Relaxed surfaces of Sb4Te3 (R-3m)

Miller indices refer to the conventional cell with roughly a = 4.3 Å, c = 43.6 Å. A slab's termination, or an adsorbate's site, needn't be the most stable one. Unless it was free, the lattice is the bulk crystal's, which may come from another functional.

A (20-25) slab (48 Sb and 36 Te atoms), relaxed in r2SCAN+D4 with the first 34 atoms held:
84
Lattice="4.3033 0 0 0 57.9595 0 0 0 25.2004" pbc="T T F"
Te 0 18.992 10.603
Te 2.152 47.972 10.603
Te 2.152 0.799 10.78
Te 0 29.779 10.78
Te 2.152 11.585 10.957
Te 0 40.565 10.957
Sb 2.152 21.855 11.247
Sb 0 50.835 11.247
Sb 0 2.984 11.572
Sb 2.152 31.963 11.572
Sb 0 13.503 11.808
Sb 2.152 42.483 11.808
Sb 0 23.611 12.133
Sb 2.152 52.591 12.133
Te 2.152 4.901 12.423
Te 0 33.881 12.423
Te 2.152 15.688 12.6
Te 0 44.668 12.6
Te 2.152 26.475 12.777
Te 0 55.454 12.777
Sb 0 7.765 13.067
Sb 2.152 36.744 13.067
Sb 0 17.873 13.393
Sb 2.152 46.853 13.393
Sb 0 28.392 13.628
Sb 2.152 57.372 13.628
Sb 2.152 9.521 13.953
Sb 0 38.501 13.953
Te 2.152 19.791 14.244
Te 0 48.77 14.244
Te 0 1.598 14.42
Te 2.152 30.577 14.42
Te 0 12.384 14.597
Te 2.152 41.364 14.597
Te 0 57.715 7.134
Te 0 10.737 7.255
Te 2.152 39.674 7.288
Sb 0 30.701 7.983
Sb 2.152 1.726 8.057
Sb 0 20.417 8.073
Sb 2.152 49.372 8.065
Sb 2.152 12.383 8.16
Sb 0 41.344 8.162
Te 2.152 32.541 8.444
Sb 2.152 22.339 8.46
Sb 0 51.289 8.455
Te 0 3.822 8.846
Te 2.152 54.398 8.85
Te 0 25.659 9.025
Te 0 14.853 9.209
Te 2.152 43.816 9.215
Sb 0 56.199 9.515
Sb 2.152 27.427 9.684
Sb 2.152 16.945 9.779
Sb 0 35.386 9.798
Sb 0 45.928 9.787
Sb 2.152 6.418 9.919
Sb 0 8.354 10.311
Sb 2.152 37.259 10.263
Sb 0 23.097 14.937
Sb 2.152 52.002 14.889
Sb 0 53.938 15.281
Sb 2.152 14.428 15.414
Sb 2.152 24.969 15.403
Sb 0 43.411 15.421
Sb 0 32.929 15.516
Sb 2.152 4.157 15.685
Te 0 16.54 15.985
Te 2.152 45.503 15.991
Te 2.152 34.696 16.175
Te 0 5.957 16.35
Te 2.152 56.534 16.354
Sb 2.152 9.067 16.745
Sb 0 38.017 16.74
Te 0 27.815 16.757
Sb 2.152 19.012 17.038
Sb 0 47.973 17.04
Sb 0 0.67 17.143
Sb 0 10.984 17.135
Sb 2.152 39.939 17.127
Sb 2.152 29.654 17.218
Te 0 20.682 17.912
Te 2.152 49.618 17.945
Te 2.152 2.64 18.066

A (20-25) slab (48 Sb and 36 Te atoms), relaxed in r2SCAN+D4 with the first 34 atoms held:
84
Lattice="4.3033 0 0 0 57.9595 0 0 0 25.2004" pbc="T T F"
Te 0 18.992 10.603
Te 2.152 47.972 10.603
Te 2.152 0.799 10.78
Te 0 29.779 10.78
Te 2.152 11.585 10.957
Te 0 40.565 10.957
Sb 2.152 21.855 11.247
Sb 0 50.835 11.247
Sb 0 2.984 11.572
Sb 2.152 31.963 11.572
Sb 0 13.503 11.808
Sb 2.152 42.483 11.808
Sb 0 23.611 12.133
Sb 2.152 52.591 12.133
Te 2.152 4.901 12.423
Te 0 33.881 12.423
Te 2.152 15.688 12.6
Te 0 44.668 12.6
Te 2.152 26.475 12.777
Te 0 55.454 12.777
Sb 0 7.765 13.067
Sb 2.152 36.744 13.067
Sb 0 17.873 13.393
Sb 2.152 46.853 13.393
Sb 0 28.392 13.628
Sb 2.152 57.372 13.628
Sb 2.152 9.521 13.953
Sb 0 38.501 13.953
Te 2.152 19.791 14.244
Te 0 48.77 14.244
Te 0 1.598 14.42
Te 2.152 30.577 14.42
Te 0 12.384 14.597
Te 2.152 41.364 14.597
Te 0 57.717 7.133
Te 0 10.736 7.258
Te 2.152 39.655 7.309
Sb 0 30.745 7.929
Sb 2.152 1.73 8.054
Sb 0 20.407 8.064
Sb 2.152 49.375 8.061
Sb 2.152 12.383 8.16
Sb 0 41.339 8.164
Te 2.152 32.567 8.378
Sb 2.152 22.325 8.454
Sb 0 51.291 8.455
Te 0 3.821 8.844
Te 2.152 54.393 8.832
Te 0 25.596 9.138
Te 0 14.857 9.207
Te 2.152 43.816 9.212
Sb 0 56.193 9.506
Sb 2.152 16.943 9.78
Sb 2.152 27.385 9.77
Sb 0 35.404 9.769
Sb 0 45.929 9.785
Sb 2.152 6.418 9.921
Sb 2.152 37.257 10.244
Sb 0 8.357 10.313
Sb 2.152 51.999 14.887
Sb 0 23.099 14.956
Sb 0 53.937 15.28
Sb 2.152 14.427 15.415
Sb 2.152 24.952 15.431
Sb 0 32.97 15.43
Sb 0 43.412 15.421
Sb 2.152 4.163 15.694
Te 0 16.54 15.989
Te 2.152 45.499 15.994
Te 2.152 34.76 16.063
Te 0 5.963 16.369
Te 2.152 56.534 16.357
Sb 2.152 9.064 16.746
Sb 0 38.031 16.746
Te 0 27.789 16.822
Sb 2.152 19.017 17.036
Sb 0 47.973 17.04
Sb 0 0.666 17.146
Sb 0 10.981 17.139
Sb 2.152 39.949 17.137
Sb 2.152 29.611 17.272
Te 0 20.701 17.891
Te 2.152 49.62 17.942
Te 2.152 2.639 18.067
